Relaxed crystal structures

Pd8Ge2As (C2/m), relaxed in r2SCAN:
{"group": "C2/m", "cell": {"a": 14.812, "b": 4.108, "c": 5.785, "beta": 108.05}, "sites": [["Pd", "4i", 0.0928, 0, 0.4501], ["Pd", "4i", 0.1658, 0, 0.9659], ["Pd", "4i", 0.2957, 0, 0.6929], ["Pd", "4i", 0.4727, 0, 0.2215], ["Ge", "4i", 0.3196, 0, 0.3014], ["As", "2a", 0, 0, 0]]}

Pd7TlGe2 (I4/mmm), relaxed in r2SCAN:
{"group": "I4/mmm", "cell": {"a": 4.054, "c": 19.985}, "sites": [["Pd", "2a", 0, 0, 0], ["Pd", "4d", 0, 0.5, 0.25], ["Pd", "8g", 0, 0.5, 0.1034], ["Tl", "2b", 0, 0, 0.5], ["Ge", "4e", 0, 0, 0.1742]]}

Pd7TlGe2 (C2/m), relaxed in r2SCAN:
{"group": "C2/m", "cell": {"a": 14.149, "b": 4.029, "c": 5.799, "beta": 108.23}, "sites": [["Tl", "2a", 0, 0, 0], ["Pd", "2c", 0, 0, 0.5], ["Pd", "4i", 0.6383, 0, 0.381], ["Pd", "4i", 0.587, 0, 0.8231], ["Pd", "4i", 0.2102, 0, 0.1293], ["Ge", "4i", 0.1866, 0, 0.6757]]}

HfPd5Ge (P4/mmm), relaxed in r2SCAN:
{"group": "P4/mmm", "cell": {"a": 4.011, "c": 6.963}, "sites": [["Hf", "1a", 0, 0, 0], ["Pd", "1c", 0.5, 0.5, 0], ["Pd", "4i", 0, 0.5, 0.282], ["Ge", "1d", 0.5, 0.5, 0.5]]}

DyPd5Ge (P4/mmm), relaxed in r2SCAN:
{"group": "P4/mmm", "cell": {"a": 4.043, "c": 7.145}, "sites": [["Dy", "1a", 0, 0, 0], ["Pd", "1c", 0.5, 0.5, 0], ["Pd", "4i", 0, 0.5, 0.2934], ["Ge", "1d", 0.5, 0.5, 0.5]]}

Pd8Ge2Sb (C2/m), relaxed in r2SCAN:
{"group": "C2/m", "cell": {"a": 14.725, "b": 4.035, "c": 6.221, "beta": 110.5}, "sites": [["Pd", "4i", 0.0943, 0, 0.4676], ["Pd", "4i", 0.1741, 0, 0.9516], ["Pd", "4i", 0.306, 0, 0.7025], ["Pd", "4i", 0.468, 0, 0.2435], ["Ge", "4i", 0.3127, 0, 0.314], ["Sb", "2a", 0, 0, 0]]}
